Relaxed structures: Cu6Sn5 with Al on 5 of 10 Sn sites

The cell and atoms relaxed within their starting symmetry. The learned potential PET-MAD chose the sites of any additives.

The crystal (Al5Cu12Sn5), relaxed in r2SCAN:
22
Lattice="6.3905 0.0488 0.0322 2.5542 5.8575 0.0269 1.269 0.8295 9.3802" pbc="T T T"
Al 4.833 4.547 0.326
Cu 1.822 1.207 0.989
Sn 7.795 3.8 1.345
Cu 3.778 2.667 1.956
Al 5.953 1.406 2.337
Cu 3.474 5.139 2.36
Cu 5.645 3.904 2.786
Sn 2.98 0.667 3.368
Cu 7.747 5.113 3.699
Al 3.502 3.671 4.42
Cu 3.232 6.205 4.753
Sn 6.688 3.089 4.996
Cu 2.519 1.706 5.748
Sn 7.24 6.105 6.113
Cu 4.48 2.923 6.599
Cu 6.817 1.583 7.103
Al 4.264 5.316 7.103
Cu 6.43 4.1 7.593
Al 2.387 2.885 8.042
Cu 8.344 5.436 8.41
Sn 5.339 2.196 9.124
Cu 3.879 6.652 9.347
